Relaxed structures from a DFT study of these cases:
- a Si dangling bond (backed by two Ge and one O) with B in place of the Si near the interface of HfO2/SiO2 on Si0.75Ge0.25(001) strained to Si
- a Si dangling bond (backed by two Ge and one O) near the interface of HfO2/SiO2 on Si0.75Ge0.25(001) strained to Si

They can include metastable forms and reference structures, such as a clean host or a free molecule. Learned potentials proposed many of the starting structures, and made any amorphous part.

A periodic cell (BGe22H3Hf33O130Si99, charge -2), relaxed in r2SCAN:
288
Lattice="10.8885 0 0 0 10.8885 0 1.0626 -0.3853 38.1647" pbc="T T T"
O 3.033 8.351 0.048
O 2.839 2.738 0.081
O 8.272 8.146 0.14
Si 9.446 9.274 0.235
Si 1.611 1.693 0.334
Si 4.036 3.846 0.254
Si 7.14 7.013 0.42
Si 2.011 7.076 0.368
Si 7.49 1.8 0.519
Si 9.128 3.561 0.523
B 3.807 9.149 0.803
Si 0.225 8.146 1.525
Ge 2.9 10.869 1.509
Si 5.664 2.764 1.631
Ge 5.494 8.243 1.62
Si 8.49 0.048 1.665
Ge 8.261 5.402 1.741
Si 3.061 5.485 1.673
Ge 0.071 2.714 1.771
Si 4.286 1.346 2.946
Ge 1.541 4.185 3.019
Si 9.788 6.779 2.973
Si 1.515 9.526 2.992
Ge 6.982 9.603 2.985
Si 4.335 6.795 3.136
Si 9.754 1.28 3.198
Si 6.899 4.083 3.155
Si 5.598 0.036 4.395
Ge 2.924 2.707 4.362
Si 8.335 2.705 4.426
Si 0.179 5.494 4.441
Ge 8.38 8.148 4.351
Si 2.895 8.183 4.374
Si 5.637 5.459 4.53
Si 0.246 10.836 4.482
Si 1.576 1.354 5.819
Si 6.966 1.364 5.764
Si 4.244 4.085 5.792
Si 9.716 4.084 5.789
Si 1.549 6.84 5.761
Si 7.028 6.818 5.837
Si 4.265 9.537 5.778
Si 9.727 9.505 5.779
Ge 8.347 -0.008 7.135
Si 2.954 0.033 7.169
Ge 5.598 2.707 7.15
Si 11.082 2.721 7.156
Ge 2.891 5.466 7.157
Si 8.399 5.465 7.172
Ge 11.051 8.133 7.171
Si 5.641 8.183 7.162
Si 9.725 1.358 8.524
Si 1.526 4.094 8.548
Ge 6.984 4.115 8.544
Si 4.303 6.805 8.54
Ge 1.555 9.557 8.544
Si 4.28 1.359 8.592
Si 9.71 6.786 8.604
Si 6.993 9.525 8.559
Si 5.678 0.016 9.925
Si 11.02 -0.005 9.903
Ge 8.349 2.687 9.94
Si 2.937 2.784 9.892
Si 11.082 5.437 9.942
Si 5.615 5.463 9.938
Ge 2.953 8.159 9.947
Si 8.349 8.177 9.933
Si 1.54 1.386 11.124
Si 9.691 4.102 11.279
Si 1.549 6.793 11.323
Si 6.972 6.821 11.279
Si 4.365 9.545 11.283
Si 9.681 9.539 11.345
Si 6.991 1.329 11.39
Si 4.298 4.104 11.352
Ge 2.947 0.094 12.492
Ge 11.044 2.645 12.534
Si 5.648 2.72 12.745
Si 2.968 5.525 12.693
Ge 8.322 5.463 12.676
Ge 5.669 8.176 12.74
Si 11.082 8.172 12.666
Si 8.329 -0.034 12.786
Ge 1.552 4.06 13.873
Si 1.632 9.587 13.867
Si 4.274 1.321 14.061
Si 9.758 1.307 14.06
Si 6.972 4.092 14.147
Si 9.732 6.836 14.063
Si 4.223 6.902 14.183
Ge 7.027 9.511 14.339
Si 2.631 2.491 15.216
Si 10.904 5.2 15.213
Si 0.536 0.168 15.289
Si 8.7 2.963 15.303
Si 3.247 8.765 15.339
Si 5.832 5.747 15.434
Si 5.04 10.407 15.377
Si 8.246 7.819 15.611
O 1.558 1.369 15.742
O 9.805 4.092 15.801
O 7.053 6.739 15.888
H 0.781 5.811 16.323
O 3.062 3.284 16.574
O 8.16 2.194 16.65
O 11.181 10.245 16.709
H 5.281 -0.051 16.787
O 2.468 8.647 16.823
O 5.12 5.388 16.866
O 8.894 8.054 17.117
Si 1.27 9.36 17.674
Si 2.592 3.361 18.115
O 6.47 3.533 18.075
Si 7.857 2.7 18.152
O 1.067 3.956 18.239
O 10.036 5.895 18.169
Si 5.31 4.641 18.273
Si 9.785 7.486 18.353
O 11.214 8.244 18.377
O 9.225 3.449 18.653
O 2.686 1.887 18.75
O 3.821 4.207 18.789
Si 10.501 4.471 18.808
O 1.951 10.254 18.846
O 7.461 1.474 19.106
O 5.935 5.568 19.452
Si 2.069 0.745 19.695
O 9.005 7.725 19.789
O 0.568 1.271 20.062
O 6.67 10.052 20.131
Si 7.538 0.526 20.4
O 10.72 4.712 20.383
O 9.135 0.237 20.586
O 2.927 0.565 21.047
Si 6.38 5.175 20.963
Si 10.385 1.02 21.218
O 7.824 4.516 21.234
Si 9.195 7.975 21.383
Hf 5.994 8.785 21.465
O 5.278 4.145 21.599
O 6.379 6.644 21.673
O 10.368 8.934 21.746
O 7.089 1.194 21.791
O 3.248 5.74 21.845
Hf 9.71 4.45 21.993
O 4.138 8.215 22.021
O 10.02 2.404 22.058
O 9.317 6.565 22.238
O 7.855 8.555 22.208
O 2.845 3.132 22.334
O 1.543 7.68 22.319
Si 3.888 4.348 22.368
O 11.022 0.265 22.505
Si 3.011 7.176 22.535
O 5.417 10.247 22.726
Hf 3.15 1.032 22.97
O 11.281 4.8 23.31
Hf 0.689 9.225 23.288
O 2.578 9.943 23.441
Hf 7.573 6.63 23.495
Hf 6.598 0.836 23.687
O 4.936 1.952 23.708
O 1.568 1.805 23.897
O 3.843 4.575 24.029
O 6.455 5.005 23.987
Hf 10.423 1.531 24.125
O 8.846 4.862 24.115
O 8.403 1.986 24.161
O 3.344 7.2 24.208
O 5.874 7.612 24.195
Hf 1.838 3.811 24.345
Hf 4.431 9.2 24.291
O 11.452 7.824 24.823
Hf 10.422 6.026 24.895
O 8.723 7.454 24.943
O 10.633 10.595 24.903
O 6.2 10.144 25.059
O 3.703 0.34 25.191
Hf 7.481 3.599 25.174
Hf 5.029 5.928 25.154
O 10.982 3.071 25.425
O 1.371 5.481 25.626
O 6.569 1.676 25.698
Hf 4.509 2.208 25.83
O 2.683 3.022 26.091
O 5.575 4.024 26.116
Hf 2.141 7.319 26.182
O 3.703 8.766 26.192
O 6.687 6.289 26.483
O 3.747 6.029 26.68
O 8.581 9.785 26.684
O 9.788 6.007 26.772
Hf 6.764 -0.232 26.922
Hf 8.287 7.609 26.939
O 1.441 0.78 27.025
O 1.265 9.124 27.032
Hf 10.5 10.419 26.956
Hf 3.02 10.487 27.05
O 7.987 3.768 27.062
O 9.913 1.458 27.199
Hf 0.928 2.719 27.325
O 4.707 0.908 27.5
O 6.507 8.803 27.721
Hf 6.497 4.929 28.048
O 1.924 6.907 28.239
O 9.964 7.964 28.177
O 7.263 1.145 28.352
O 10.374 3.925 28.368
Hf 8.861 2.503 28.531
O 2.216 3.809 28.5
O 4.875 3.734 28.663
Hf 3.378 5.477 28.67
O 8.015 6.183 28.708
Hf 9.947 5.868 28.904
O 5.217 6.414 29.012
O 2.748 9.732 29.026
O 10.605 10.344 29.044
Hf 0.823 8.523 29.141
Hf 5.578 1.902 29.326
O 0.909 1.881 29.52
Hf 5.768 8.341 29.542
O 7.283 3.482 29.555
O 5.402 10.495 29.801
O 3.715 1.521 30.04
O 11.046 6.952 30.282
O 9.26 1.889 30.433
Hf 2.345 2.982 30.369
O 7.381 8.218 30.532
O 2.885 5.134 30.559
Hf 10.885 0.502 30.746
Hf 3.6 10.378 30.663
O 9.527 4.669 30.913
O 4.396 8.485 31.04
O 0.902 9.372 31.056
O 5.838 2.518 31.391
Hf 7.91 3.249 31.544
O 1.94 0.872 31.754
O 1.045 3.692 31.831
Si 10.563 4.506 32.132
Si 7.703 8.418 32.1
O 3.494 3.393 32.238
O 7.059 4.94 32.224
Hf 11.154 7.878 32.31
O 9.869 0.11 32.444
O 2.382 7.222 32.422
O 9.161 7.857 32.375
O 7.451 9.966 32.472
Hf 2.5 5.193 32.635
Si 4.828 2.613 32.673
O 7.791 1.719 32.789
O 11.224 5.819 32.794
O 3.205 9.851 32.841
O 6.49 7.603 32.913
O 4.256 1.128 33.038
Si 8.395 0.261 33.086
Si 2.742 0.488 33.139
O 4.717 5.957 33.1
Hf 4.051 7.967 33.097
O 9.747 3.592 33.236
Si 6.367 5.947 33.245
O 5.43 3.326 34.013
O 11.184 8.723 34.106
O 1.913 0.785 34.455
O 2.459 5.237 34.6
O 8.247 0.068 34.707
O 7.184 5.843 34.652
Si 9.968 3.432 34.898
O 3.416 7.671 34.964
O 11.501 2.885 35.221
O 8.777 2.498 35.426
O 9.623 4.91 35.441
O 9.256 7.461 35.404
O 3.472 2.544 35.478
Si 5.1 2.798 35.544
Si 10.749 8.14 35.542
Si 1.946 1.952 35.595
Si 8.475 6.059 35.631
Si 2.461 6.503 35.607
Si 7.791 1.235 35.732
O 6.178 1.562 35.662
O 11.829 6.987 35.895
O 5.426 3.779 36.802
O 10.791 9.204 36.795
O 1.86 1.241 37.042
O 2.939 5.99 37.069
O 7.837 5.993 37.117
O 8.103 0.761 37.23
H 10.681 3.601 37.36

A periodic cell (BGe22H3Hf33O130Si99, charge -1, net moment 1 μB), relaxed in r2SCAN:
288
Lattice="10.8885 0 0 0 10.8885 0 1.0626 -0.3853 38.1647" pbc="T T T"
O 3.031 8.349 0.045
O 2.839 2.737 0.078
O 8.271 8.146 0.138
Si 4.036 3.844 0.249
Si 9.446 9.273 0.229
Si 1.609 1.694 0.328
Si 7.14 7.011 0.413
Si 2.009 7.073 0.364
Si 7.491 1.8 0.511
Si 9.129 3.564 0.511
B 3.807 9.149 0.792
Si 0.223 8.145 1.521
Ge 2.897 10.869 1.503
Si 5.665 2.763 1.627
Ge 5.494 8.243 1.611
Si 8.489 0.047 1.661
Ge 8.263 5.402 1.735
Si 3.06 5.483 1.669
Ge 0.07 2.717 1.765
Si 4.285 1.345 2.94
Ge 1.539 4.185 3.013
Si 9.787 6.78 2.969
Si 1.514 9.526 2.987
Ge 6.98 9.602 2.977
Si 6.902 4.084 3.149
Si 4.335 6.795 3.13
Si 9.754 1.282 3.191
Ge 8.378 8.151 4.346
Si 5.598 0.035 4.391
Ge 2.922 2.708 4.358
Si 8.335 2.706 4.427
Si 0.18 5.494 4.437
Si 2.896 8.183 4.372
Si 5.639 5.459 4.527
Si 0.246 10.837 4.48
Si 1.576 1.356 5.815
Si 6.965 1.364 5.761
Si 4.243 4.086 5.787
Si 9.717 4.086 5.787
Si 1.549 6.841 5.758
Si 7.028 6.82 5.833
Si 4.266 9.537 5.775
Si 9.724 9.507 5.774
Ge 8.346 -0.006 7.135
Ge 5.597 2.708 7.148
Si 2.953 0.033 7.168
Si 11.082 2.723 7.157
Ge 2.891 5.467 7.156
Si 8.398 5.466 7.172
Ge 11.051 8.135 7.168
Si 5.64 8.184 7.163
Si 9.724 1.361 8.524
Si 1.527 4.096 8.548
Ge 6.983 4.115 8.542
Si 4.302 6.807 8.54
Ge 1.553 9.558 8.542
Si 4.279 1.361 8.59
Si 9.71 6.789 8.602
Si 6.993 9.527 8.559
Si 5.677 0.019 9.927
Si 11.02 -0.004 9.905
Ge 8.346 2.69 9.942
Si 2.936 2.785 9.895
Si 11.082 5.44 9.944
Si 5.615 5.463 9.94
Ge 2.95 8.162 9.948
Si 8.347 8.178 9.936
Si 1.539 1.388 11.127
Si 9.689 4.105 11.28
Si 1.548 6.797 11.325
Si 6.971 6.823 11.282
Si 4.361 9.55 11.283
Si 9.68 9.539 11.347
Si 6.989 1.333 11.391
Si 4.296 4.106 11.354
Ge 2.946 0.097 12.498
Ge 11.043 2.649 12.538
Si 2.965 5.526 12.697
Ge 8.321 5.467 12.681
Ge 5.667 8.18 12.742
Si 11.081 8.174 12.671
Si 8.326 -0.031 12.791
Si 5.647 2.722 12.751
Ge 1.55 4.063 13.879
Si 1.63 9.589 13.871
Si 4.273 1.323 14.067
Si 9.755 1.312 14.063
Si 9.73 6.841 14.069
Si 6.971 4.096 14.15
Si 4.222 6.903 14.185
Ge 7.022 9.515 14.342
Si 2.629 2.494 15.223
Si 10.903 5.204 15.221
Si 0.534 0.172 15.293
Si 8.698 2.967 15.31
Si 3.245 8.764 15.345
Si 5.83 5.75 15.439
Si 5.038 10.409 15.388
Si 8.241 7.824 15.617
O 1.557 1.369 15.748
O 9.803 4.096 15.806
O 7.052 6.742 15.893
H 0.779 5.815 16.331
O 3.06 3.29 16.577
O 8.156 2.199 16.656
O 11.175 10.245 16.709
H 5.278 -0.05 16.798
O 2.463 8.646 16.826
O 5.117 5.391 16.868
O 8.887 8.064 17.122
Si 1.264 9.36 17.674
Si 2.588 3.371 18.117
O 6.464 3.537 18.084
Si 7.854 2.708 18.157
O 1.063 3.965 18.238
O 10.026 5.903 18.173
Si 5.306 4.647 18.276
Si 9.778 7.494 18.357
O 11.208 8.248 18.383
O 9.221 3.457 18.659
O 2.678 1.897 18.753
O 3.817 4.215 18.794
Si 10.497 4.479 18.806
O 1.947 10.259 18.841
O 7.464 1.48 19.113
O 5.933 5.577 19.453
Si 2.056 0.75 19.684
O 9 7.737 19.795
O 11.443 1.272 20.055
O 6.661 10.066 20.144
Si 7.528 0.542 20.41
O 10.722 4.72 20.383
O 9.12 0.246 20.618
O 2.914 0.566 21.04
Si 6.378 5.184 20.962
Si 10.383 1.028 21.223
O 7.823 4.528 21.239
Si 9.191 7.986 21.388
Hf 5.992 8.792 21.47
O 5.277 4.152 21.599
O 6.375 6.653 21.674
O 7.063 1.216 21.797
O 3.245 5.752 21.834
O 10.359 8.948 21.759
Hf 9.71 4.46 21.988
O 4.14 8.226 22.046
O 10.024 2.412 22.067
O 9.316 6.575 22.242
O 7.849 8.564 22.216
O 2.843 3.138 22.33
O 1.542 7.69 22.32
Si 3.883 4.359 22.358
O 11.04 0.277 22.504
Si 3.007 7.18 22.538
O 5.397 10.266 22.734
Hf 3.138 1.031 22.95
O 11.283 4.809 23.31
Hf 0.687 9.231 23.292
Hf 7.574 6.631 23.495
O 2.579 9.95 23.451
Hf 6.578 0.848 23.688
O 4.902 1.953 23.732
O 1.581 1.812 23.901
O 3.836 4.59 24.018
O 6.46 5.004 23.985
Hf 10.428 1.538 24.124
O 8.85 4.863 24.116
O 8.402 1.98 24.165
O 3.34 7.202 24.212
O 5.873 7.611 24.204
Hf 1.837 3.824 24.339
Hf 4.433 9.193 24.288
O 11.454 7.827 24.827
Hf 10.422 6.03 24.896
O 8.722 7.452 24.948
O 10.631 10.6 24.9
O 6.21 10.148 25.053
O 3.706 0.336 25.213
Hf 7.492 3.603 25.175
Hf 5.031 5.922 25.151
O 10.99 3.072 25.424
O 1.372 5.48 25.629
O 6.572 1.674 25.701
Hf 4.527 2.198 25.865
O 2.703 3.014 26.071
O 5.579 4.013 26.102
Hf 2.148 7.317 26.179
O 3.707 8.77 26.192
O 6.692 6.276 26.486
O 3.751 6.024 26.677
O 8.593 9.774 26.684
O 9.785 6 26.772
Hf 6.802 -0.238 26.916
Hf 8.292 7.592 26.943
O 1.447 0.777 27.016
O 1.273 9.121 27.033
Hf 10.513 10.42 26.955
O 7.989 3.76 27.066
Hf 3.015 10.477 27.061
O 9.917 1.454 27.197
Hf 0.934 2.717 27.325
O 4.691 0.897 27.509
O 6.492 8.816 27.714
Hf 6.503 4.92 28.054
O 1.936 6.906 28.238
O 9.967 7.951 28.182
O 7.261 1.141 28.348
O 10.381 3.919 28.365
Hf 8.869 2.498 28.538
O 2.23 3.799 28.489
O 4.893 3.694 28.635
Hf 3.377 5.474 28.666
O 8.017 6.177 28.71
Hf 9.95 5.86 28.914
O 5.221 6.399 29.011
O 2.759 9.728 29.029
O 10.611 10.338 29.039
Hf 0.826 8.515 29.144
Hf 5.59 1.891 29.357
O 0.914 1.875 29.511
Hf 5.766 8.335 29.544
O 7.293 3.474 29.562
O 5.408 10.494 29.814
O 3.721 1.517 30.048
O 11.059 6.941 30.279
O 9.268 1.883 30.433
Hf 2.347 2.976 30.369
O 7.383 8.213 30.523
O 2.894 5.119 30.552
Hf 10.891 0.494 30.748
Hf 3.605 10.374 30.672
O 9.534 4.668 30.904
O 4.398 8.478 31.036
O 0.904 9.365 31.054
O 5.842 2.511 31.397
Hf 7.921 3.246 31.555
O 1.941 0.867 31.752
O 1.047 3.688 31.826
Si 10.568 4.505 32.127
Si 7.707 8.41 32.094
O 3.496 3.386 32.237
O 7.06 4.934 32.22
Hf 11.158 7.873 32.314
O 9.873 0.101 32.44
O 2.387 7.215 32.417
O 9.165 7.846 32.364
O 7.456 9.957 32.465
Hf 2.507 5.188 32.636
Si 4.828 2.606 32.677
O 7.796 1.708 32.785
O 11.229 5.815 32.793
O 3.203 9.844 32.838
O 6.491 7.595 32.904
O 4.256 1.118 33.034
Si 8.398 0.25 33.084
Si 2.741 0.481 33.141
O 4.717 5.951 33.096
Hf 4.054 7.961 33.1
O 9.742 3.589 33.223
Si 6.367 5.941 33.242
O 5.432 3.321 34.013
O 11.186 8.721 34.104
O 1.911 0.779 34.454
O 2.46 5.231 34.598
O 7.183 5.839 34.648
O 8.247 0.06 34.704
Si 9.966 3.428 34.89
O 3.417 7.664 34.962
O 11.499 2.881 35.21
O 8.774 2.494 35.415
O 9.623 4.906 35.43
O 9.256 7.458 35.398
O 3.472 2.539 35.472
Si 5.1 2.791 35.543
Si 10.748 8.136 35.54
Si 1.944 1.95 35.59
Si 8.475 6.056 35.625
Si 2.46 6.497 35.606
Si 7.791 1.229 35.726
O 6.178 1.555 35.659
O 11.829 6.983 35.891
O 5.428 3.775 36.799
O 10.791 9.202 36.79
O 1.856 1.242 37.039
O 2.939 5.984 37.067
O 7.84 5.988 37.112
O 8.107 0.76 37.224
H 10.681 3.602 37.348

A periodic cell (BGe22H3Hf33O130Si99, charge +1, net moment 1 μB), relaxed in r2SCAN:
288
Lattice="10.8885 0 0 0 10.8885 0 1.0626 -0.3853 38.1647" pbc="T T T"
O 3.044 8.338 0.049
O 2.849 2.732 0.111
Si 4.048 3.839 0.222
O 8.284 8.143 0.167
Si 9.459 9.269 0.199
Si 1.613 1.692 0.303
Si 2.016 7.058 0.33
Si 7.154 7.001 0.383
Si 7.504 1.793 0.473
Si 9.147 3.566 0.478
B 3.819 9.145 0.772
Si 0.236 8.142 1.505
Ge 2.9 10.867 1.494
Si 8.501 0.046 1.643
Si 5.682 2.758 1.612
Ge 5.512 8.236 1.598
Ge 8.278 5.393 1.72
Si 3.07 5.475 1.656
Ge 0.075 2.716 1.754
Si 4.299 1.341 2.916
Si 9.799 6.776 2.944
Ge 1.549 4.181 2.99
Si 1.522 9.52 2.971
Ge 6.991 9.602 2.951
Si 6.916 4.08 3.131
Si 4.342 6.792 3.109
Si 9.761 1.281 3.174
Ge 8.388 8.148 4.337
Si 5.611 0.03 4.384
Ge 2.933 2.705 4.35
Si 8.344 2.704 4.43
Si 0.188 5.486 4.43
Si 2.904 8.179 4.371
Si 5.65 5.454 4.518
Si 0.255 10.834 4.474
Si 1.558 6.831 5.747
Si 1.586 1.353 5.804
Si 6.975 1.355 5.752
Si 4.254 4.083 5.774
Si 9.729 4.082 5.78
Si 7.038 6.817 5.819
Si 4.279 9.532 5.764
Si 9.733 9.502 5.761
Ge 8.354 -0.014 7.142
Si 2.962 0.026 7.171
Si 0.208 2.721 7.164
Ge 5.609 2.704 7.153
Ge 2.9 5.459 7.163
Si 8.405 5.461 7.176
Ge 11.06 8.13 7.171
Si 5.653 8.181 7.167
Si 9.733 1.356 8.523
Ge 6.995 4.109 8.54
Si 4.313 6.803 8.537
Ge 1.562 9.551 8.537
Si 4.287 1.356 8.588
Si 1.539 4.089 8.553
Si 9.717 6.786 8.601
Si 7.003 9.52 8.563
Si 5.687 0.015 9.94
Si 11.031 -0.013 9.919
Si 2.944 2.778 9.91
Ge 8.354 2.684 9.96
Si 11.091 5.435 9.957
Si 5.626 5.456 9.955
Ge 2.956 8.158 9.959
Si 8.355 8.17 9.951
Si 1.549 1.379 11.136
Si 9.697 4.1 11.288
Si 1.557 6.793 11.33
Si 6.981 6.815 11.293
Si 4.369 9.544 11.287
Si 6.996 1.328 11.403
Si 4.305 4.098 11.364
Si 9.689 9.53 11.358
Ge 2.952 0.089 12.524
Ge 11.053 2.642 12.562
Si 2.971 5.52 12.712
Ge 8.326 5.457 12.713
Si 11.091 8.165 12.69
Si 8.33 -0.04 12.809
Si 5.657 2.718 12.774
Ge 5.678 8.177 12.763
Ge 1.557 4.062 13.892
Si 1.638 9.578 13.884
Si 4.282 1.317 14.085
Si 9.762 1.302 14.073
Si 9.74 6.834 14.086
Si 6.976 4.085 14.177
Si 4.227 6.899 14.193
Ge 7.027 9.511 14.36
Si 2.633 2.493 15.247
Si 0.539 0.159 15.317
Si 8.707 2.948 15.342
Si 10.917 5.199 15.251
Si 3.248 8.756 15.372
Si 5.049 10.409 15.418
Si 5.828 5.745 15.467
Si 8.252 7.818 15.643
O 1.56 1.363 15.74
O 9.814 4.084 15.798
O 7.059 6.736 15.882
H 0.802 5.809 16.35
O 3.061 3.297 16.583
O 8.178 2.168 16.671
O 11.183 10.225 16.714
H 5.295 -0.047 16.822
O 2.465 8.632 16.833
O 5.097 5.411 16.88
O 8.898 8.06 17.129
Si 1.268 9.346 17.7
O 6.481 3.556 18.014
Si 2.591 3.366 18.136
Si 7.854 2.708 18.171
O 1.067 3.963 18.233
O 10.029 5.891 18.153
Si 5.314 4.644 18.285
Si 9.782 7.477 18.377
O 11.215 8.229 18.386
O 2.682 1.881 18.736
O 9.227 3.452 18.651
O 3.83 4.201 18.798
Si 10.502 4.476 18.819
O 1.958 10.253 18.843
O 7.422 1.505 19.129
O 5.954 5.565 19.448
Si 2.065 0.746 19.694
O 8.996 7.722 19.795
O 0.564 1.27 20.048
O 6.661 10.066 20.138
Si 7.524 0.542 20.414
O 10.728 4.73 20.383
O 9.124 0.261 20.579
O 2.929 0.561 21.036
Si 6.391 5.184 20.968
Si 10.383 1.029 21.212
O 7.835 4.524 21.228
Si 9.196 7.987 21.391
Hf 5.997 8.799 21.478
O 5.286 4.152 21.591
O 6.389 6.659 21.664
O 10.373 8.949 21.728
O 7.076 1.205 21.807
O 3.253 5.749 21.819
Hf 9.715 4.459 21.997
O 4.146 8.224 22.033
O 10.027 2.414 22.054
O 9.322 6.577 22.241
O 7.859 8.573 22.216
O 2.856 3.132 22.32
Si 3.891 4.358 22.349
O 1.548 7.688 22.305
O 11.031 0.273 22.493
Si 3.013 7.177 22.525
O 5.384 10.278 22.735
Hf 3.152 1.027 22.951
O 11.294 4.81 23.302
Hf 0.691 9.226 23.278
O 2.58 9.947 23.445
Hf 7.581 6.636 23.495
Hf 6.578 0.845 23.696
O 4.905 1.957 23.742
O 1.589 1.806 23.887
O 3.84 4.593 24.006
O 6.47 5.006 23.973
Hf 10.433 1.533 24.116
O 8.86 4.859 24.105
O 8.408 1.978 24.162
O 3.346 7.201 24.201
O 5.878 7.614 24.192
Hf 1.846 3.822 24.329
Hf 4.434 9.189 24.284
O 11.462 7.822 24.814
Hf 10.431 6.027 24.89
O 8.733 7.449 24.944
O 10.636 10.595 24.889
O 6.219 10.142 25.048
Hf 5.037 5.919 25.139
O 3.714 0.333 25.207
Hf 7.502 3.602 25.167
O 10.999 3.069 25.413
O 1.381 5.474 25.623
O 6.581 1.666 25.704
Hf 4.542 2.197 25.877
O 2.715 3.006 26.055
O 5.587 4.008 26.085
Hf 2.155 7.311 26.165
O 3.714 8.767 26.185
O 6.701 6.267 26.475
O 3.76 6.019 26.666
O 8.603 9.764 26.678
O 9.791 5.989 26.765
Hf 6.819 -0.251 26.911
Hf 8.299 7.581 26.938
Hf 10.521 10.416 26.942
O 1.454 0.772 27.005
O 1.278 9.113 27.022
O 7.996 3.751 27.06
Hf 3.017 10.47 27.054
O 9.924 1.449 27.184
Hf 0.938 2.712 27.31
O 4.688 0.885 27.506
O 6.497 8.805 27.706
Hf 6.509 4.911 28.043
O 1.939 6.895 28.227
O 9.973 7.937 28.179
O 7.266 1.127 28.344
O 10.388 3.908 28.359
Hf 8.876 2.489 28.527
O 2.24 3.785 28.478
O 4.904 3.662 28.607
Hf 3.376 5.467 28.649
O 8.022 6.164 28.703
Hf 9.955 5.849 28.905
O 5.224 6.381 29.002
O 2.766 9.715 29.015
O 10.618 10.328 29.028
Hf 0.832 8.506 29.13
Hf 5.598 1.877 29.352
O 0.922 1.863 29.504
Hf 5.774 8.318 29.534
O 7.297 3.462 29.556
O 5.41 10.473 29.803
O 3.732 1.502 30.052
O 11.065 6.933 30.276
O 9.272 1.872 30.427
Hf 2.356 2.962 30.356
O 2.904 5.109 30.541
O 7.391 8.198 30.516
Hf 10.897 0.484 30.734
Hf 3.608 10.357 30.659
O 9.538 4.657 30.9
O 4.404 8.46 31.03
O 0.919 9.357 31.041
O 5.854 2.493 31.393
Hf 7.929 3.233 31.541
O 1.948 0.857 31.751
O 1.058 3.682 31.816
Si 10.578 4.496 32.115
Si 7.713 8.402 32.084
O 3.504 3.377 32.23
O 7.069 4.919 32.216
Hf 11.164 7.861 32.287
O 9.883 0.086 32.432
O 2.394 7.207 32.412
O 9.171 7.843 32.369
O 7.458 9.95 32.456
Hf 2.514 5.18 32.613
Si 4.834 2.595 32.665
O 7.809 1.704 32.794
O 11.235 5.806 32.787
O 3.218 9.835 32.835
O 6.499 7.586 32.898
Si 8.408 0.239 33.068
Si 2.751 0.47 33.132
O 4.262 1.117 33.053
O 4.724 5.94 33.093
Hf 4.065 7.952 33.082
O 9.759 3.578 33.219
Si 6.374 5.933 33.227
O 5.44 3.314 34.004
O 11.209 8.702 34.094
O 1.923 0.767 34.453
O 2.458 5.214 34.588
O 7.192 5.829 34.639
O 8.261 0.045 34.694
Si 9.978 3.418 34.872
O 3.429 7.654 34.96
O 11.508 2.875 35.22
O 8.794 2.485 35.427
O 9.636 4.892 35.433
O 9.272 7.447 35.408
O 3.483 2.53 35.495
Si 5.111 2.781 35.521
Si 10.768 8.121 35.519
Si 1.953 1.944 35.571
Si 8.489 6.044 35.599
Si 2.47 6.485 35.579
Si 7.803 1.22 35.699
O 6.191 1.552 35.666
O 11.847 6.98 35.916
O 5.436 3.766 36.791
O 10.797 9.196 36.777
O 1.858 1.241 37.035
O 2.957 5.965 37.051
O 7.854 5.978 37.099
O 8.114 0.745 37.209
H 10.725 3.623 37.336
